Relaxed structures: P63/mmc C(0001) on Pm-3m Ca3SnO(110)

20 cells of C(0001) on 3 of Ca3SnO(110), with [10-10] along [1-11]; the film is strained by −2.1% and −4.1% in the plane and −0.9% along its normal. The learned potential PET-MAD placed the film on the substrate, for up to three pairs of terminations. DFT then relaxed up to 6 Å on each side of the interface, with the rest of the substrate held and the rest of the film rigid, and the same atoms of each slab alone.

The strained slab of P63/mmc C(0001) alone (C160), relaxed in r2SCAN+rVV10:
160
Lattice="4.8088 6.8006 0 -9.6175 6.8006 0 0 0 25.6" pbc="T T F"
C -6.785 6.486 7.343
C -5.985 7.619 7.345
C -4.382 9.887 7.343
C -3.582 11.02 7.344
C -8.174 6.617 7.428
C -6.572 8.886 7.427
C -5.771 10.018 7.427
C -4.169 12.286 7.427
C -6.206 5.225 7.509
C -4.603 7.493 7.508
C -3.802 8.627 7.51
C -2.2 10.893 7.509
C -8.734 7.862 7.725
C -7.933 8.996 7.725
C -6.331 11.262 7.726
C -5.53 12.396 7.725
C -4.858 5.123 7.857
C -4.055 6.257 7.856
C -2.453 8.524 7.856
C -1.65 9.658 7.856
C -0.452 1.156 8.123
C 1.151 3.422 8.123
C 1.952 4.556 8.124
C 3.555 6.823 8.123
C -4.323 3.897 8.256
C -2.721 6.163 8.257
C -1.92 7.297 8.257
C -0.315 9.563 8.256
C -0.996 2.392 8.477
C -0.196 3.527 8.478
C 1.407 5.793 8.477
C 2.208 6.926 8.477
C -2.377 2.52 8.649
C -2.965 3.785 8.563
C -2.165 4.918 8.562
C 0.026 5.919 8.649
C -0.562 7.185 8.564
C 0.24 8.318 8.562
C -0.775 4.787 8.65
C 1.63 8.188 8.65
C -7.43 5.734 10.856
C -6.631 6.867 10.854
C -5.027 9.135 10.855
C -4.226 10.267 10.854
C -5.251 6.742 11.012
C -4.45 7.875 11.011
C -7.212 8.131 10.959
C -6.412 9.263 10.959
C -2.845 10.143 11.012
C -2.044 11.275 11.012
C -4.808 11.53 10.959
C -4.007 12.663 10.959
C -5.505 4.372 11.349
C -4.705 5.506 11.348
C -9.369 7.103 11.269
C -3.102 7.772 11.349
C -8.567 8.236 11.268
C -2.301 8.906 11.348
C -6.963 10.504 11.269
C -6.162 11.637 11.268
C 0.516 2.665 11.643
C 1.317 3.799 11.642
C 2.92 6.065 11.644
C 3.72 7.198 11.643
C -3.366 5.41 11.718
C -2.564 6.542 11.716
C -0.962 8.81 11.717
C -0.159 9.941 11.716
C -1.643 1.64 11.939
C -0.841 2.771 11.939
C 0.762 5.041 11.939
C 1.563 6.173 11.939
C -3.605 3.03 11.982
C -2.805 4.163 11.983
C -1.201 6.43 11.982
C -0.402 7.563 11.983
C -1.419 4.033 12.062
C -0.62 5.166 12.065
C 0.983 7.434 12.062
C 1.784 8.566 12.065
C -0.31 1.581 15.15
C -0.868 2.832 15.15
C -2.234 2.941 15.15
C 1.296 3.852 15.15
C -0.07 3.961 15.15
C -2.792 4.192 15.15
C -4.157 4.301 15.15
C 2.094 4.981 15.15
C -0.628 5.212 15.15
C -1.993 5.321 15.15
C -4.715 5.552 15.15
C -6.081 5.661 15.15
C 1.536 6.232 15.15
C 0.171 6.341 15.15
C -2.551 6.572 15.15
C -3.917 6.681 15.15
C -6.639 6.912 15.15
C -8.004 7.021 15.15
C 3.7 7.252 15.15
C 2.334 7.361 15.15
C -0.387 7.592 15.15
C -1.753 7.701 15.15
C -4.475 7.932 15.15
C -5.84 8.041 15.15
C -8.562 8.272 15.15
C 1.777 8.612 15.15
C 0.411 8.721 15.15
C -2.311 8.952 15.15
C -3.676 9.061 15.15
C -6.398 9.292 15.15
C -7.764 9.402 15.15
C -0.147 9.973 15.15
C -1.512 10.082 15.15
C -4.234 10.312 15.15
C -5.6 10.421 15.15
C -2.07 11.333 15.15
C -3.436 11.442 15.15
C -6.158 11.673 15.15
C -3.994 12.693 15.15
C -5.359 12.802 15.15
C 0.24 0.353 18.684
C 1.038 1.482 18.684
C -1.683 1.714 18.684
C 0.481 2.734 18.684
C -0.885 2.842 18.684
C -3.607 3.074 18.684
C 2.644 3.754 18.684
C 1.279 3.862 18.684
C -1.443 4.094 18.684
C -2.809 4.202 18.684
C -5.53 4.434 18.684
C 3.442 4.882 18.684
C 0.721 5.114 18.684
C -0.645 5.222 18.684
C -3.366 5.454 18.684
C -4.732 5.562 18.684
C -7.454 5.794 18.684
C 2.885 6.134 18.684
C 1.519 6.242 18.684
C -1.202 6.474 18.684
C -2.568 6.582 18.684
C -5.29 6.814 18.684
C -6.656 6.923 18.684
C 3.683 7.262 18.684
C 0.961 7.494 18.684
C -0.405 7.602 18.684
C -3.126 7.834 18.684
C -4.492 7.942 18.684
C -7.213 8.174 18.684
C 1.759 8.623 18.684
C -0.962 8.854 18.684
C -2.328 8.963 18.684
C -5.05 9.194 18.684
C -6.416 9.303 18.684
C -0.164 9.983 18.684
C -2.886 10.214 18.684
C -4.252 10.323 18.684
C -2.088 11.343 18.684
C -4.809 11.574 18.684
C -4.011 12.703 18.684
